Relaxed crystal structures

Ba3GeO4 (Pmn21), relaxed in r2SCAN:
{"group": "Pmn2_1", "cell": {"a": 11.171, "b": 5.403, "c": 5.412}, "sites": [["Ba", "2a", 0, 0.2478, 0], ["Ba", "4b", 0.2503, 0.7504, 0.0035], ["Ge", "2a", 0, 0.7721, 0.5252], ["O", "2a", 0, 0.1037, 0.4919], ["O", "2a", 0, 0.7397, 0.8565], ["O", "4b", 0.2301, 0.2454, 0.0122]]}

Ba3PbO4 (Pmn21), relaxed in r2SCAN:
{"group": "Pmn2_1", "cell": {"a": 10.772, "b": 5.54, "c": 5.547}, "sites": [["Ba", "2a", 0, 0.2457, 0], ["Ba", "4b", 0.25, 0.7507, 0.0065], ["Pb", "2a", 0, 0.7581, 0.5134], ["O", "2a", 0, 0.1542, 0.4954], ["O", "2a", 0, 0.7487, 0.9093], ["O", "4b", 0.2448, 0.2463, 0.0162]]}

Sr3SnO4 (Pmn21), relaxed in r2SCAN:
{"group": "Pmn2_1", "cell": {"a": 10.09, "b": 5.213, "c": 5.231}, "sites": [["Sr", "2a", 0, 0.2453, 0], ["Sr", "4b", 0.2501, 0.7495, 0.0023], ["Sn", "2a", 0, 0.751, 0.5024], ["O", "2a", 0, 0.1442, 0.4947], ["O", "2a", 0, 0.7365, 0.8933], ["O", "4b", 0.2434, 0.2442, 0.0121]]}

Ra3SnO4 (Pmn21), relaxed in r2SCAN:
{"group": "Pmn2_1", "cell": {"a": 10.635, "b": 5.738, "c": 5.736}, "sites": [["Ra", "2a", 0, 0.2436, 0], ["Ra", "4b", 0.2508, 0.7491, 0.0107], ["Sn", "2a", 0, 0.7543, 0.5138], ["O", "2a", 0, 0.106, 0.4675], ["O", "2a", 0, 0.7522, 0.8699], ["O", "4b", 0.2536, 0.236, 0.0261]]}

Sr3PbO4 (Pmn21), relaxed in r2SCAN:
{"group": "Pmn2_1", "cell": {"a": 10.313, "b": 5.202, "c": 5.207}, "sites": [["Sr", "2a", 0, 0.2463, 0], ["Sr", "4b", 0.25, 0.7512, 0.0029], ["Pb", "2a", 0, 0.7532, 0.5075], ["O", "2a", 0, 0.1859, 0.5027], ["O", "2a", 0, 0.7492, 0.9391], ["O", "4b", 0.2408, 0.2492, 0.0087]]}
